Relaxed structures from a DFT study of these cases:
- an SnS-type monolayer of SnTe in its polar form
- an SnS-type monolayer of SnTe at the transition state of uniform polarization reversal

They can include metastable forms, forms that only their symmetry keeps from distorting, and reference structures, such as a clean host or a free molecule. Many lattices were held, and may come from another functional.

A free-standing sheet (2 Sn and 2 Te atoms), relaxed in r2SCAN+rVV10 with the lattice free:
4
Lattice="4.6051 0 0 0 4.5005 0 0 0 18" pbc="T T F"
Te 0.085 0 7.481
Sn 2.608 2.25 7.63
Sn 0.306 0 10.37
Te 2.387 2.25 10.519

A free-standing sheet (2 Sn and 2 Te atoms), relaxed in r2SCAN+rVV10:
4
Lattice="4.6051 0 0 0 4.5005 0 0 0 18" pbc="T T F"
Te 0.085 0.001 7.501
Sn 2.608 2.248 7.651
Sn 0.305 0.001 10.391
Te 2.387 2.251 10.54

A free-standing sheet (2 Sn and 2 Te atoms), relaxed in r2SCAN+rVV10:
4
Lattice="4.6051 0 0 0 4.5005 0 0 0 18" pbc="T T F"
Te 0.195 4.42 7.472
Sn 2.498 2.331 7.641
Sn 0.195 0.081 10.359
Te 2.498 2.17 10.528

A free-standing sheet (2 Sn and 2 Te atoms), relaxed in r2SCAN+rVV10:
4
Lattice="4.6051 0 0 0 4.5005 0 0 0 18" pbc="T T F"
Te 0.195 0 7.466
Sn 2.498 2.25 7.648
Sn 0.195 0 10.352
Te 2.498 2.25 10.534

A free-standing sheet (2 Sn and 2 Te atoms), relaxed in r2SCAN+rVV10 while held at one point of the path of reversal:
4
Lattice="4.6051 0 0 0 4.5005 0 0 0 18" pbc="T T F"
Te 0.195 4.42 7.496
Sn 2.497 2.331 7.658
Sn 0.196 0.081 10.384
Te 2.498 2.17 10.545

A free-standing sheet (2 Sn and 2 Te atoms), relaxed in PBEsol with the lattice free:
4
Lattice="4.4731 0 0 0 4.4732 0 0 0 18" pbc="T T F"
Te 0.19 0 7.427
Sn 2.426 2.237 7.683
Sn 0.19 0 10.317
Te 2.426 2.237 10.573

A free-standing sheet (2 Sn and 2 Te atoms), relaxed in PBEsol:
4
Lattice="4.4731 0 0 0 4.4732 0 0 0 18" pbc="T T F"
Te 0.19 0 7.427
Sn 2.426 2.237 7.683
Sn 0.19 0 10.317
Te 2.426 2.237 10.573

A free-standing sheet (2 Sn and 2 Te atoms), relaxed in LDA with the lattice free:
4
Lattice="4.4359 0 0 0 4.436 0 0 0 18" pbc="T T F"
Te 0.187 0 7.441
Sn 2.407 2.218 7.684
Sn 0.189 0 10.316
Te 2.405 2.218 10.559

A free-standing sheet (2 Sn and 2 Te atoms), relaxed in LDA:
4
Lattice="4.4359 0 0 0 4.436 0 0 0 18" pbc="T T F"
Te 0.188 0 7.441
Sn 2.406 2.218 7.684
Sn 0.188 0 10.316
Te 2.406 2.218 10.559
